Relaxed crystal structures

CuGa (Pnma), relaxed in r2SCAN:
{"group": "Pnma", "cell": {"a": 6.248, "b": 2.886, "c": 6.219}, "sites": [["Cu", "4c", 0.0082, 0.25, 0.1693], ["Ga", "4c", 0.1779, 0.25, 0.5579]]}

CuIn (Pnma), relaxed in r2SCAN:
{"group": "Pnma", "cell": {"a": 6.916, "b": 3.351, "c": 6.106}, "sites": [["Cu", "4c", 0.0122, 0.25, 0.1515], ["In", "4c", 0.1817, 0.25, 0.5815]]}
